Relaxed structures from a DFT study of the reaction Al-O + H2S → Al-SH + H-O of one molecule with one Al-O bond in amorphous Al2O3

They can include metastable forms, forms that only their symmetry keeps from distorting, and reference structures, such as a clean host or a free molecule. Many lattices were held, and may come from another functional. Learned potentials proposed many of the starting structures, and made any amorphous part.

A cell of the film with the gas or its products, at a minimum along the reaction's path (44 Al, 2 H, 66 O and 1 S atoms), relaxed in r2SCAN+rVV10:
113
Lattice="10.3617 -0.0377 0.2703 -0.0327 10.7038 -0.0019 0.276 0.0016 10.5799" pbc="T T T"
Al 4.906 2.086 0.477
Al 5.348 4.999 0.547
O 2.337 10.05 0.517
O 5.194 0.301 0.628
O 3.971 3.845 0.658
O 9.841 9.755 0.732
Al 1.873 7.437 0.787
Al 7.861 6.035 0.915
O 9.494 5.275 0.987
Al 4.549 7.932 0.993
O 1.938 5.82 1.518
O 6.77 4.609 1.596
O 4.935 6.342 1.612
O 7.503 0.438 1.709
Al 2.261 4.032 1.75
O 10.109 1.317 1.835
O 0.356 7.68 1.763
O 2.415 2.083 2.135
Al 0.206 5.853 2.106
O 5.392 2.357 2.232
O 2.976 8.275 2.2
Al 2.723 10.067 2.158
Al 5.938 10.455 2.233
O 7.611 7.075 2.333
O 5.479 8.692 2.404
Al 10.142 9.252 2.442
Al 8.561 1.306 2.688
O 0.596 4.156 2.705
Al 0.96 1.381 2.793
O 4.098 0.219 2.918
Al 6.642 3.447 2.872
O 1.139 10.303 2.917
Al 5.939 6.946 3.026
O 8.329 3.001 3.117
Al 3.862 2.199 3.155
O 3.394 4.011 3.298
O 8.965 8.912 3.707
Al 3.186 7.864 3.928
O 9.716 6.088 3.992
Al 8.292 7.276 4.034
O 6.339 10.627 4.041
Al 9.763 3.514 4.127
O 4.523 6.746 4.142
O 8.924 0.645 4.263
O 0.447 2.132 4.306
Al 3.46 5.331 4.409
O 7.028 6.009 4.384
O 2.111 6.54 4.466
O 6.076 3.56 4.57
Al 4.694 10.659 4.648
O 3.273 9.384 4.818
Al 7.875 9.958 4.789
O 4.128 1.708 4.851
Al 0.481 6.282 5.091
O 7.131 8.367 5.293
Al 7.15 4.68 5.466
O 8.744 3.86 5.592
Al 4.809 3.075 5.738
Al 9.965 0.888 5.751
O 3.838 4.581 5.957
O 0.835 10.404 5.97
O 0.649 4.82 6.073
O 10.23 7.626 6.125
Al 2.553 10.001 6.323
O 5.116 10.099 6.349
O 8.549 10.534 6.468
Al 5.996 8.488 6.662
O 6.205 4.787 6.949
Al 0.31 8.941 6.865
O 2.986 0.803 7.147
O 10.379 2.06 7.143
O 5.312 2.319 7.23
Al 9.524 3.673 7.251
O 4.903 7.285 7.3
Al 4.5 5.581 7.391
O 2.065 8.717 7.425
Al 4.878 0.631 7.643
Al 1.562 4.774 7.574
S 8.385 6.227 7.55
Al 1.547 1.736 7.711
O 2.714 6.02 7.94
O 2.357 3.275 8.031
O 7.991 3.153 8.109
H 9.548 6.588 8.091
O 7.051 8.732 8.105
Al 8.145 10.19 8.157
Al 6.178 3.525 8.28
O 6.51 0.421 8.544
H 8.145 5.309 8.498
O 9.685 9.108 8.531
Al 2.706 7.626 8.71
O 10.406 4.44 8.751
O 4.668 4.473 8.836
O 4.147 10.133 8.874
O 1.259 0.891 9.268
Al 7.124 7.497 9.418
O 8.769 0.518 9.479
Al 8.032 2.112 9.555
Al 3.286 3.529 9.609
Al 5.69 10.083 9.748
Al 2.901 0.33 9.753
O 3.841 1.835 9.828
O 1.221 7.628 9.759
O 6.438 2.8 10.001
O 6.786 5.857 10.072
Al 10.042 8.437 10.144
O 8.64 7.427 10.344
O 3.61 7.534 10.281
O 6.033 8.507 10.386
O 9.448 2.588 10.496
Al 10.447 4.016 10.495
O 1.788 3.754 10.606
Al 10.128 0.786 10.667

A cell of the film with the gas or its products, at a minimum along the reaction's path (44 Al, 2 H, 66 O and 1 S atoms), relaxed in r2SCAN+rVV10:
113
Lattice="10.3617 -0.0377 0.2703 -0.0327 10.7038 -0.0019 0.276 0.0016 10.5799" pbc="T T T"
O 1.543 3.733 0.08
Al 4.915 2.077 0.485
Al 5.348 5.016 0.54
O 2.315 10.069 0.538
O 5.171 0.287 0.647
O 3.993 3.848 0.658
O 9.832 9.748 0.72
Al 1.888 7.46 0.806
Al 7.857 6.046 0.915
O 9.497 5.298 1.036
Al 4.574 7.94 0.987
O 1.946 5.833 1.521
O 6.781 4.618 1.561
O 4.942 6.351 1.613
O 7.503 0.411 1.691
O 10.113 1.314 1.818
Al 2.289 4.047 1.778
O 0.374 7.7 1.783
Al 0.222 5.89 2.139
O 2.432 2.098 2.166
O 5.406 2.359 2.228
O 2.98 8.287 2.21
Al 2.733 10.079 2.176
Al 5.935 10.462 2.246
O 7.606 7.109 2.308
O 5.478 8.704 2.401
Al 10.15 9.271 2.432
Al 8.553 1.289 2.665
O 0.601 4.178 2.703
Al 0.969 1.383 2.787
O 4.097 0.238 2.946
Al 6.648 3.471 2.854
O 1.14 10.313 2.927
O 8.334 2.995 3.022
Al 5.934 6.961 3.035
Al 3.889 2.222 3.187
O 3.412 4.035 3.291
O 8.961 8.96 3.682
Al 3.162 7.872 3.942
O 9.697 6.122 3.996
Al 8.281 7.325 4.016
O 6.34 10.653 4.044
Al 9.742 3.484 4.056
O 4.503 6.758 4.15
O 8.911 0.69 4.266
O 0.451 2.143 4.294
O 7.001 6.063 4.348
Al 3.449 5.336 4.417
O 6.088 3.643 4.524
O 2.09 6.53 4.462
Al 4.731 -0.013 4.671
O 3.239 9.403 4.819
Al 7.878 9.992 4.784
O 4.199 1.761 4.879
Al 0.457 6.313 5.093
O 7.149 8.394 5.249
O 8.71 3.818 5.479
Al 7.173 4.782 5.483
Al 9.939 0.94 5.764
Al 4.905 3.153 5.79
O 3.695 4.56 5.987
O 0.814 10.479 6.047
O 0.604 4.844 6.102
O 10.274 7.705 6.065
Al 2.533 10.01 6.327
O 5.114 10.051 6.343
O 8.535 10.57 6.473
Al 6.044 8.449 6.635
O 6.024 4.588 6.827
Al 0.291 8.961 6.885
O 10.351 2.161 7.146
Al 9.435 3.771 7.124
O 2.987 0.803 7.152
O 5.3 2.245 7.253
O 4.988 7.22 7.263
Al 4.485 5.56 7.387
S 8.439 6.106 7.39
O 2.054 8.729 7.438
Al 1.675 4.779 7.479
Al 4.869 0.573 7.636
Al 1.513 1.713 7.686
O 2.743 6.054 7.946
O 7.987 3.179 8.086
O 2.272 3.268 8.093
O 7.115 8.671 8.057
Al 8.132 10.189 8.161
Al 6.147 3.456 8.278
H 7.657 5.449 8.254
O 6.493 0.34 8.535
O 9.683 9.145 8.551
H 9.94 5.501 8.734
Al 2.692 7.652 8.732
O 4.652 4.443 8.83
O 10.516 4.698 8.887
O 4.123 10.108 8.891
O 1.25 0.87 9.25
Al 7.152 7.481 9.383
O 8.761 0.554 9.469
Al 8.081 2.164 9.539
Al 3.285 3.511 9.633
Al 2.889 0.327 9.759
O 3.836 1.825 9.85
O 1.224 7.631 9.78
Al 5.669 10.073 9.77
O 6.454 2.756 9.988
O 6.772 5.858 10.039
Al 10.039 8.428 10.133
O 8.665 7.38 10.309
O 3.618 7.559 10.288
O 9.518 2.628 10.439
O 6.062 8.496 10.366
Al 10.135 0.771 10.647
Al 10.501 4.034 10.629

A cell of the film after the reaction (44 Al, 2 H, 66 O and 1 S atoms), relaxed in r2SCAN+rVV10:
113
Lattice="10.3617 -0.0377 0.2703 -0.0327 10.7038 -0.0019 0.276 0.0016 10.5799" pbc="T T T"
O 1.541 3.712 0.099
Al 4.925 2.045 0.479
Al 5.361 4.98 0.55
O 2.316 10.074 0.53
O 5.199 0.249 0.627
O 3.995 3.824 0.662
O 9.829 9.731 0.716
Al 1.908 7.451 0.807
Al 7.855 6.02 0.895
Al 4.621 7.914 0.947
O 9.496 5.275 1.066
O 1.951 5.823 1.52
O 6.784 4.603 1.588
O 4.939 6.328 1.603
O 7.52 0.397 1.691
O 10.131 1.296 1.819
Al 2.299 4.039 1.786
O 0.382 7.693 1.77
O 2.439 2.093 2.179
O 5.418 2.336 2.225
Al 0.229 5.892 2.15
O 2.988 8.279 2.204
Al 2.749 10.067 2.162
Al 5.95 10.444 2.236
O 7.609 7.102 2.279
O 5.495 8.687 2.368
Al 10.164 9.263 2.426
Al 8.57 1.274 2.664
O 0.608 4.191 2.736
Al 0.983 1.364 2.793
O 4.116 0.226 2.933
Al 6.658 3.446 2.865
O 1.156 10.297 2.926
O 8.346 2.975 3.026
Al 5.934 6.935 3.011
Al 3.902 2.219 3.187
O 3.43 4.03 3.288
O 8.973 8.949 3.677
Al 3.172 7.87 3.932
O 9.71 6.164 4.016
Al 8.27 7.32 3.978
O 6.356 10.63 4.041
Al 9.745 3.468 4.063
O 4.513 6.755 4.141
O 8.93 0.68 4.269
O 0.466 2.136 4.297
O 7.001 6.053 4.321
Al 3.463 5.331 4.415
O 6.098 3.629 4.531
O 2.103 6.524 4.462
Al 4.747 -0.016 4.657
O 3.251 9.401 4.809
Al 7.9 9.979 4.784
O 4.212 1.752 4.88
Al 0.479 6.328 5.102
O 7.156 8.385 5.246
O 8.714 3.833 5.476
Al 7.166 4.793 5.486
Al 9.96 0.944 5.769
Al 4.917 3.149 5.803
O 3.701 4.551 5.978
O 10.361 7.735 6.121
O 0.878 10.528 6.078
O 0.564 4.888 6.156
Al 2.622 10.033 6.344
O 5.086 10.053 6.347
O 8.578 10.548 6.47
Al 6.036 8.443 6.627
O 6.008 4.586 6.824
H 9.109 6.989 6.899
Al 0.37 9.023 6.92
O 10.347 2.179 7.145
Al 9.412 3.784 7.132
O 3.022 0.833 7.188
O 5.332 2.253 7.267
O 4.965 7.224 7.265
Al 4.468 5.553 7.383
S 8.26 6.044 7.41
Al 1.625 4.804 7.54
O 2.111 8.768 7.459
Al 4.895 0.587 7.656
Al 1.512 1.715 7.681
O 2.732 6.063 7.942
O 7.139 8.657 8.022
O 7.987 3.193 8.098
O 2.242 3.284 8.112
Al 8.152 10.165 8.155
Al 6.161 3.494 8.295
O 6.519 0.321 8.529
O 9.703 9.121 8.552
Al 2.726 7.659 8.732
O 4.636 4.444 8.832
O 10.479 4.716 8.94
H 9.874 5.495 8.855
O 4.154 10.091 8.892
O 1.255 0.858 9.24
Al 7.189 7.363 9.281
O 8.78 0.543 9.452
Al 8.081 2.148 9.531
Al 3.285 3.497 9.642
Al 2.901 0.31 9.736
O 3.844 1.81 9.843
O 1.249 7.631 9.775
Al 5.709 10.021 9.753
O 6.457 2.746 9.992
O 6.79 5.79 10.046
Al 10.048 8.401 10.139
O 8.694 7.317 10.261
O 3.637 7.555 10.286
O 6.109 8.427 10.308
O 9.512 2.606 10.451
Al 10.143 0.755 10.642
Al 10.494 4.006 10.666

A cell of the film with the gas or its products, at a minimum along the reaction's path (44 Al, 2 H, 66 O and 1 S atoms), relaxed in r2SCAN+rVV10:
113
Lattice="10.3617 -0.0377 0.2703 -0.0327 10.7038 -0.0019 0.276 0.0016 10.5799" pbc="T T T"
O 1.506 3.764 0.067
Al 4.905 2.096 0.516
Al 5.344 5.009 0.594
O 2.341 10.058 0.558
O 5.199 0.312 0.666
O 3.966 3.856 0.7
Al 1.871 7.448 0.83
O 9.839 9.765 0.776
O 9.489 5.285 1.03
Al 7.856 6.045 0.956
Al 4.549 7.942 1.036
O 6.767 4.619 1.64
O 1.934 5.829 1.56
O 4.93 6.352 1.66
O 7.505 0.445 1.752
Al 2.258 4.042 1.791
O 0.352 7.689 1.805
O 10.108 1.332 1.875
Al 0.203 5.862 2.148
O 2.412 2.095 2.176
O 2.97 8.284 2.244
Al 2.72 10.076 2.2
O 5.39 2.367 2.272
Al 5.937 10.466 2.273
O 7.606 7.086 2.375
O 5.475 8.704 2.45
Al 10.136 9.26 2.485
Al 8.561 1.317 2.73
O 0.593 4.167 2.749
Al 0.957 1.392 2.835
Al 6.64 3.457 2.914
O 4.095 0.231 2.956
O 1.134 10.313 2.958
Al 5.933 6.957 3.072
Al 3.86 2.209 3.195
O 8.326 3.01 3.162
O 3.393 4.021 3.338
O 8.961 8.918 3.753
O 9.711 6.098 4.037
Al 3.18 7.874 3.971
Al 8.287 7.283 4.073
O 6.337 10.639 4.083
Al 9.76 3.526 4.171
O 4.519 6.759 4.19
O 8.928 0.649 4.301
O 0.445 2.143 4.349
Al 3.456 5.341 4.448
O 7.022 6.023 4.428
O 2.106 6.547 4.505
O 6.073 3.573 4.611
Al 4.69 10.671 4.686
Al 7.872 9.968 4.832
O 4.126 1.719 4.891
O 3.269 9.396 4.857
Al 0.479 6.29 5.134
O 7.124 8.381 5.343
Al 7.146 4.693 5.51
O 8.739 3.871 5.636
Al 9.966 0.895 5.791
Al 4.805 3.088 5.778
O 3.829 4.591 5.997
O 0.839 10.416 6.019
O 0.641 4.827 6.115
O 10.242 7.635 6.175
Al 2.562 10.015 6.369
O 5.103 10.112 6.393
O 8.546 10.548 6.509
Al 5.986 8.504 6.709
Al 0.32 8.951 6.913
O 6.194 4.799 6.989
O 2.986 0.818 7.195
O 10.376 2.068 7.187
O 5.308 2.333 7.27
Al 9.522 3.677 7.291
Al 4.492 5.591 7.431
O 4.897 7.297 7.351
O 2.073 8.734 7.474
Al 1.554 4.787 7.617
S 8.359 6.248 7.588
Al 4.876 0.649 7.688
Al 1.544 1.745 7.755
O 2.708 6.032 7.979
O 7.987 3.167 8.149
O 2.347 3.288 8.075
H 9.539 6.592 8.103
O 7.037 8.757 8.156
Al 8.148 10.203 8.197
Al 6.172 3.538 8.322
H 8.148 5.306 8.518
O 6.513 0.448 8.587
O 9.683 9.117 8.572
O 10.396 4.459 8.791
Al 2.711 7.636 8.754
O 4.659 4.484 8.875
O 4.155 10.144 8.917
O 1.258 0.898 9.311
O 8.769 0.526 9.521
Al 7.122 7.506 9.461
Al 8.023 2.117 9.592
Al 3.281 3.539 9.651
Al 2.903 0.337 9.793
O 1.222 7.641 9.801
Al 5.701 10.092 9.785
O 3.839 1.846 9.867
O 6.434 2.816 10.043
O 6.78 5.869 10.118
Al 10.041 8.447 10.187
O 3.611 7.541 10.325
O 8.639 7.436 10.386
O 6.035 8.517 10.435
O 9.442 2.599 10.531
Al 10.441 4.027 10.535
Al 10.127 0.797 10.709

A cell of the film after the reaction (44 Al, 2 H, 66 O and 1 S atoms), relaxed in r2SCAN+rVV10:
113
Lattice="10.3617 -0.0377 0.2703 -0.0327 10.7038 -0.0019 0.276 0.0016 10.5799" pbc="T T T"
O 1.516 3.738 0.123
Al 4.887 2.02 0.537
Al 5.371 4.882 0.574
O 2.296 10.078 0.558
O 5.203 0.232 0.664
O 3.959 3.811 0.715
Al 1.901 7.46 0.846
O 9.8 9.729 0.777
Al 4.61 7.913 0.973
O 9.571 5.292 1.114
Al 7.979 6.062 1.06
O 5.064 6.323 1.54
O 6.864 4.618 1.568
O 1.985 5.839 1.578
O 7.509 0.488 1.754
Al 2.281 4.04 1.822
O 0.4 7.703 1.843
O 10.148 1.274 1.899
O 2.445 2.092 2.227
Al 0.275 5.891 2.227
O 3.024 8.297 2.217
Al 2.763 10.091 2.181
O 5.43 2.386 2.257
Al 5.965 10.452 2.28
O 7.663 7.15 2.376
O 5.526 8.685 2.372
Al 10.177 9.279 2.491
Al 8.589 1.333 2.734
O 0.648 4.21 2.839
Al 0.995 1.371 2.873
Al 6.702 3.481 2.902
O 4.138 0.234 2.96
Al 5.967 6.956 3.037
O 1.187 10.299 2.982
O 8.391 3.038 3.123
Al 3.914 2.253 3.224
O 3.441 4.05 3.313
O 8.999 8.969 3.759
Al 3.184 7.896 3.951
O 9.724 6.164 4.081
O 4.516 6.764 4.106
Al 8.292 7.336 4.094
O 6.353 10.618 4.082
Al 9.784 3.519 4.207
O 8.913 0.715 4.335
O 0.48 2.141 4.374
Al 3.457 5.353 4.437
O 7.008 6.041 4.355
O 2.114 6.574 4.5
O 6.126 3.629 4.566
Al 4.744 -0.001 4.7
Al 7.9 10.001 4.836
O 4.209 1.764 4.907
O 3.257 9.414 4.852
Al 0.503 6.336 5.166
O 7.162 8.389 5.288
O 8.736 3.852 5.63
Al 7.183 4.795 5.553
Al 9.94 0.977 5.84
Al 4.917 3.168 5.816
O 3.741 4.58 5.979
O 0.824 10.494 6.089
O 0.61 4.904 6.175
O 10.309 7.719 6.19
Al 2.547 10.028 6.362
O 5.109 10.061 6.38
O 8.551 10.576 6.526
Al 6.021 8.446 6.652
O 6.004 4.555 6.878
H 9.149 6.995 7.012
Al 0.315 9.022 6.976
O 2.977 0.805 7.228
O 10.327 2.168 7.221
O 5.277 2.229 7.276
O 4.964 7.21 7.287
Al 9.441 3.852 7.351
Al 4.44 5.54 7.419
S 8.178 6.111 7.421
O 2.066 8.762 7.499
Al 4.855 0.569 7.685
Al 1.505 1.761 7.743
Al 1.526 4.804 7.668
O 2.709 6.041 8.004
O 2.322 3.293 8.112
O 7.094 8.745 8.056
O 7.934 3.229 8.235
Al 8.123 10.234 8.204
Al 6.101 3.415 8.307
O 6.485 0.385 8.598
O 9.648 9.119 8.615
Al 2.685 7.646 8.77
O 4.651 4.448 8.9
O 10.392 4.5 8.872
O 4.134 10.081 8.926
O 1.228 0.89 9.298
Al 7.222 7.443 9.263
H 7.382 5.154 9.392
O 8.756 0.567 9.524
Al 8.042 2.164 9.659
Al 3.264 3.498 9.678
Al 2.871 0.309 9.758
O 1.222 7.639 9.832
Al 5.693 10.012 9.775
O 3.828 1.802 9.886
O 6.798 5.721 9.943
O 6.404 2.801 10.086
Al 10.02 8.397 10.198
O 8.638 7.319 10.35
O 3.62 7.558 10.315
O 6.093 8.396 10.31
O 9.448 2.612 10.611
Al 10.466 4.031 10.587
Al 10.122 0.773 10.722

A cell of the film with the gas or its products, at a minimum along the reaction's path (44 Al, 2 H, 66 O and 1 S atoms), relaxed in r2SCAN+rVV10:
113
Lattice="10.3617 -0.0377 0.2703 -0.0327 10.7038 -0.0019 0.276 0.0016 10.5799" pbc="T T T"
O 5.823 1.02 0.189
Al 4.721 2.436 0.504
Al 5.453 4.989 0.469
Al 4.602 8.005 0.609
O 2.277 10.056 0.56
O 3.839 4.062 0.707
Al 8.06 6.293 0.8
Al 1.854 7.442 0.811
O 9.8 9.888 0.838
O 9.508 5.328 0.97
O 5.298 9.612 1.198
O 5.111 6.532 1.355
O 1.892 5.854 1.583
O 10.132 1.481 1.846
Al 2.186 4.066 1.779
O 0.325 7.717 1.781
O 7.355 1.617 1.963
O 6.351 4.556 2.038
Al 5.861 0.483 2.09
O 2.342 2.068 2.071
Al 0.166 5.882 2.179
O 3.002 8.228 2.176
Al 2.71 9.988 2.189
O 5.117 2.278 2.28
O 7.607 6.868 2.355
Al 10.132 9.281 2.487
Al 0.959 1.365 2.83
O 0.59 4.235 2.824
H 4.762 8.207 2.781
O 4.028 0.228 2.918
Al 8.782 1.736 2.887
Al 5.993 6.078 2.938
O 1.124 10.301 2.942
Al 6.681 3.113 2.973
Al 3.65 2.15 3.263
O 3.171 3.87 3.409
O 8.475 3.317 3.545
S 5.734 8.508 3.645
O 8.854 8.942 3.628
O 6.431 0.259 3.942
O 4.347 6.247 3.863
Al 3.239 7.708 3.878
Al 8.174 7.298 4.042
O 9.691 6.225 4.079
O 9.069 0.652 4.205
O 0.558 2.116 4.406
Al 3.127 5.153 4.535
O 7.017 5.943 4.524
Al 10.053 3.709 4.567
O 2.057 6.644 4.571
H 5.359 7.61 4.572
Al 4.725 10.577 4.596
O 6.119 3.359 4.696
O 3.219 9.293 4.762
Al 7.896 10.095 4.752
O 4.067 1.612 4.915
Al 0.442 6.357 5.163
O 7.265 8.485 5.341
Al 7.187 4.545 5.534
O 0.917 4.694 5.663
Al 10.024 0.827 5.775
Al 4.789 2.952 5.816
O 0.782 10.227 5.889
O 8.811 3.94 5.999
O 3.84 4.474 6.005
Al 2.521 9.93 6.257
O 5.12 10.034 6.305
O 8.52 10.652 6.453
O 10.158 7.318 6.614
Al 6.142 8.496 6.74
Al 0.318 8.844 6.945
O 6.259 4.756 7.029
O 4.971 7.244 7.057
O 2.918 0.703 7.159
O 10.348 1.934 7.239
Al 4.5 5.584 7.317
O 5.222 2.257 7.381
Al 1.442 4.715 7.381
O 2.084 8.692 7.433
Al 9.231 3.299 7.617
Al 4.9 0.501 7.664
Al 1.56 1.695 7.76
O 2.591 5.986 7.824
O 7.522 8.415 7.875
O 2.26 3.288 8.022
Al 8.197 10.197 8.178
O 6.513 0.02 8.397
O 7.739 2.805 8.353
Al 6.095 3.562 8.356
O 10.261 4.434 8.602
O 9.841 9.404 8.589
Al 2.534 7.533 8.69
O 4.577 4.579 8.83
O 4.172 10.343 9.087
Al 7.272 7.44 9.293
O 1.216 0.963 9.351
Al 3.157 3.688 9.6
O 8.576 0.485 9.723
O 1.134 7.655 9.794
O 5.912 8.353 9.796
Al 2.853 0.44 9.879
O 3.687 2.004 9.97
Al 7.68 2.021 10.047
Al 5.753 10.143 9.951
O 7.102 5.824 10.1
O 6.307 3.353 10.224
O 3.501 7.498 10.19
Al 10.092 8.654 10.164
O 8.676 7.68 10.339
Al 10.358 4.078 10.419
O 9.342 2.66 10.482
O 1.673 3.866 10.588
Al 10.08 0.903 10.699

A cell of the film after the reaction (44 Al, 2 H, 66 O and 1 S atoms), relaxed in r2SCAN+rVV10:
113
Lattice="10.3617 -0.0377 0.2703 -0.0327 10.7038 -0.0019 0.276 0.0016 10.5799" pbc="T T T"
O 5.798 1.018 0.214
Al 4.711 2.439 0.51
Al 5.441 4.992 0.501
O 2.285 10.069 0.559
O 3.832 4.063 0.715
Al 4.512 7.992 0.692
Al 8.052 6.296 0.796
Al 1.831 7.452 0.799
O 9.812 9.903 0.801
O 9.505 5.341 0.961
O 5.284 9.643 1.192
O 5.038 6.501 1.42
O 1.877 5.866 1.562
O 10.116 1.478 1.846
Al 2.181 4.085 1.786
O 0.322 7.74 1.758
O 7.338 1.651 1.968
O 6.38 4.593 2.046
Al 5.844 0.529 2.105
O 2.328 2.099 2.08
O 3.05 8.226 2.134
Al 0.158 5.92 2.17
Al 2.709 9.984 2.194
O 5.109 2.322 2.295
O 7.627 6.903 2.343
H 5.584 8.932 2.399
Al 10.127 9.305 2.45
Al 0.954 1.367 2.823
O 0.582 4.277 2.832
O 4.02 0.254 2.895
Al 8.765 1.725 2.888
Al 6.044 6.147 2.937
O 1.117 10.306 2.928
Al 6.679 3.148 2.977
Al 3.641 2.171 3.274
O 3.142 3.9 3.428
O 8.48 3.321 3.538
O 8.819 8.988 3.537
S 5.562 8.351 3.655
O 6.41 0.184 3.895
Al 3.407 7.777 3.865
Al 8.164 7.349 4.047
O 4.428 6.051 4.14
O 9.714 6.295 4.075
O 9.031 0.666 4.221
O 0.535 2.126 4.395
Al 10.019 3.697 4.514
O 7.058 5.924 4.518
O 2.123 6.731 4.474
Al 4.719 10.526 4.585
O 6.16 3.346 4.718
Al 2.892 5.056 4.677
Al 7.872 10.066 4.726
O 3.174 9.379 4.762
O 4.092 1.608 4.907
H 4.925 6.287 4.961
Al 0.514 6.434 5.107
O 7.476 8.425 5.405
Al 7.227 4.544 5.545
O 1.126 4.774 5.607
Al 9.975 0.836 5.785
Al 4.815 2.933 5.82
O 0.714 10.215 5.884
O 8.892 3.991 5.996
O 3.824 4.412 6.06
Al 2.453 9.971 6.24
O 5.196 10.013 6.291
O 8.495 -0.005 6.464
Al 6.185 8.427 6.619
O 10.26 7.238 6.689
O 5.001 7.149 6.82
O 6.278 4.736 7.033
Al 0.299 8.827 6.953
O 2.901 0.727 7.129
O 10.355 1.955 7.23
Al 4.494 5.551 7.331
O 5.231 2.24 7.389
Al 1.462 4.763 7.398
O 2.073 8.732 7.44
Al 4.925 0.476 7.643
Al 9.243 3.312 7.625
Al 1.565 1.722 7.755
O 2.628 6.019 7.829
O 7.427 8.432 7.91
O 2.246 3.317 8.042
Al 8.156 10.208 8.173
O 7.749 2.82 8.35
O 6.503 0.065 8.448
Al 6.096 3.548 8.362
O 10.271 4.464 8.585
O 9.788 9.391 8.568
Al 2.501 7.563 8.693
O 4.583 4.571 8.841
O 4.15 10.339 9.059
O 1.215 0.972 9.336
Al 7.211 7.462 9.33
Al 3.154 3.69 9.614
O 8.577 0.497 9.723
O 1.098 7.66 9.777
Al 2.847 0.444 9.868
O 5.839 8.333 9.859
O 3.68 2.006 9.975
Al 7.675 2.021 10.046
Al 5.716 10.136 9.951
O 7.063 5.841 10.128
Al 10.058 8.66 10.145
O 6.307 3.35 10.232
O 3.469 7.494 10.183
O 8.646 7.687 10.334
Al 10.36 4.092 10.414
O 9.346 2.674 10.467
O 1.667 3.871 10.596
Al 10.081 0.916 10.683

A cell of the film after the gas was taken out (44 Al and 66 O atoms), relaxed in r2SCAN+rVV10:
110
Lattice="10.3617 -0.0377 0.2703 -0.0327 10.7038 -0.0019 0.276 0.0016 10.5799" pbc="T T T"
O 5.905 0.995 0.255
Al 4.74 2.424 0.506
Al 5.429 4.997 0.506
O 2.159 10.043 0.497
O 3.844 4.053 0.682
Al 4.568 8.022 0.749
Al 1.875 7.465 0.769
O 9.759 9.845 0.827
Al 7.997 6.301 0.859
O 9.453 5.319 1.022
O 4.826 9.776 1.237
O 5.05 6.51 1.436
O 1.913 5.87 1.515
O 0.354 7.716 1.743
Al 2.216 4.102 1.774
O 10.139 1.395 1.871
O 6.413 4.607 2.038
Al 2.893 10.005 2.034
Al 5.807 0.478 2.139
O 2.35 2.203 2.107
O 7.322 1.563 2.167
Al 0.201 5.892 2.158
O 3.079 8.227 2.176
O 5.123 2.308 2.277
O 7.478 7.07 2.358
Al 10.193 9.279 2.484
Al 1.039 1.316 2.791
Al 8.825 1.731 2.943
O 0.667 4.276 2.85
O 1.234 10.266 2.888
O 3.894 0.367 3.033
Al 6.743 3.146 2.966
Al 6.017 6.139 2.967
Al 3.673 2.247 3.294
O 3.33 4.028 3.366
O 8.546 3.358 3.5
O 8.948 8.924 3.685
O 6.226 10.491 3.79
Al 3.303 7.809 3.875
O 9.718 6.248 4.029
O 4.561 6.568 3.991
Al 8.174 7.302 4.046
O 8.852 0.66 4.289
O 0.481 2.038 4.332
Al 3.353 5.309 4.491
O 7.098 5.87 4.46
O 2.145 6.664 4.527
Al 10.09 3.701 4.552
Al 4.665 10.644 4.641
O 6.186 3.335 4.699
Al 7.796 9.954 4.699
O 3.357 9.303 4.817
O 4.123 1.708 4.955
Al 0.503 6.344 5.096
O 7.072 8.351 5.164
Al 7.232 4.537 5.535
O 0.893 4.691 5.669
Al 9.931 0.752 5.752
O 0.754 10.189 5.845
Al 4.859 3.02 5.854
O 8.829 3.911 5.983
O 3.906 4.547 5.971
Al 2.477 9.916 6.246
O 5.207 10.079 6.3
O 8.481 10.475 6.448
O 10.166 7.288 6.54
Al 6.071 8.422 6.629
Al 0.276 8.809 6.915
O 6.266 4.756 7.017
O 2.899 0.689 7.125
O 10.315 1.887 7.19
O 4.876 7.277 7.208
O 5.231 2.269 7.406
Al 1.417 4.716 7.383
Al 4.467 5.592 7.358
O 2.056 8.673 7.403
Al 9.242 3.281 7.59
Al 4.935 0.505 7.662
Al 1.534 1.687 7.712
O 2.581 5.966 7.838
O 7.378 8.387 7.862
O 2.256 3.272 7.989
Al 8.15 10.137 8.182
O 7.749 2.816 8.335
Al 6.105 3.579 8.371
O 6.508 0.075 8.47
O 10.249 4.389 8.619
O 9.789 9.314 8.576
Al 2.599 7.546 8.662
O 4.564 4.547 8.82
O 4.154 10.319 9.05
O 1.191 0.97 9.311
Al 7.244 7.453 9.327
Al 3.14 3.653 9.591
O 8.618 0.479 9.668
Al 2.818 0.415 9.822
O 1.183 7.651 9.762
O 3.693 1.963 9.988
Al 7.688 1.986 9.98
Al 5.685 10.175 9.989
O 7.026 5.846 10.133
O 6.089 8.456 10.112
O 6.315 3.331 10.22
O 3.565 7.543 10.178
Al 10.105 8.598 10.16
O 8.718 7.579 10.3
Al 10.321 4.062 10.453
O 9.304 2.635 10.551
O 1.655 3.857 10.577
Al 10.073 0.863 10.701
